Relaxed point defects in CoNi7Si8 (P-1)

Each is one defect in a periodic cell, named by the atoms that it adds and removes. Nearby atoms may have rearranged, and its site needn't be the most stable one. Unless it was free, the lattice is the bulk crystal's, which may come from another functional.

One interstitial Si atom (Co4Ni28Si33), relaxed in r2SCAN with the lattice free:
65
Lattice="4.1483 -3.8217 -6.7979 -8.295 7.6373 0.0088 6.8654 7.464 0.002" pbc="T T T"
Si 0.056 9.066 -5.954
Ni 2.978 0.602 -5.903
Si 5.23 0.842 -5.943
Ni 4.201 2.974 -5.909
Ni 6.394 4.391 -5.941
Si 8.675 4.527 -5.933
Si 4.144 5.232 -5.918
Si -3.46 5.302 -5.913
Ni 7.621 6.659 -5.95
Ni 0.039 6.8 -5.931
Ni 2.26 8.196 -5.927
Si 4.525 8.368 -5.927
Ni 3.463 10.489 -5.927
Si 0.795 1.42 -5.761
Ni -1.28 4.49 -5.811
Si 1.078 4.647 -5.652
Si 2.662 2.266 -4.256
Ni -3.733 6.877 -4.293
Ni -1.431 8.305 -4.293
Si 2.3 -1.007 -4.218
Si 5.788 2.849 -4.238
Si -1.827 2.856 -4.232
Ni 0.425 3.054 -4.163
Co 2.694 4.49 -4.194
Si 6.13 5.923 -4.224
Si -1.454 6.06 -4.184
Si 1.628 6.624 -4.208
Ni 3.901 6.791 -4.229
Ni 6.065 8.18 -4.224
Si 1.955 9.769 -4.228
Ni -0.245 10.6 -4.225
Co 1.909 12.006 -4.246
Si -3.092 8.478 -2.833
Ni 2.865 0.663 -2.67
Si -3.372 5.228 -2.729
Ni -1.154 4.42 -2.557
Co 0.064 6.787 -2.552
Si 0.39 12.225 -2.554
Si 0.698 1.458 -2.53
Ni 4.18 2.981 -2.535
Ni 6.409 4.373 -2.532
Si 1.111 4.7 -2.546
Si 4.16 5.236 -2.532
Co 7.613 6.665 -2.545
Ni 2.238 8.209 -2.536
Si 4.506 8.346 -2.526
Si 0.01 9.022 -2.524
Ni 3.472 10.472 -2.527
Si -1.189 5.937 -0.853
Si 6.119 5.941 -0.865
Si -6.032 6.779 -0.856
Ni -0.791 0.737 -0.839
Si 2.525 2.248 -0.833
Si -1.833 2.869 -0.839
Ni 0.414 3.075 -0.846
Ni 2.644 4.495 -0.821
Ni -4.945 4.608 -0.826
Si -3.551 6.566 -0.845
Si 1.601 6.647 -0.849
Ni 3.88 6.787 -0.841
Ni -1.474 8.24 -0.839
Ni -3.884 8.735 -0.837
Si 1.949 9.764 -0.832
Si -2.474 10.517 -0.83
Ni -0.237 10.614 -0.841
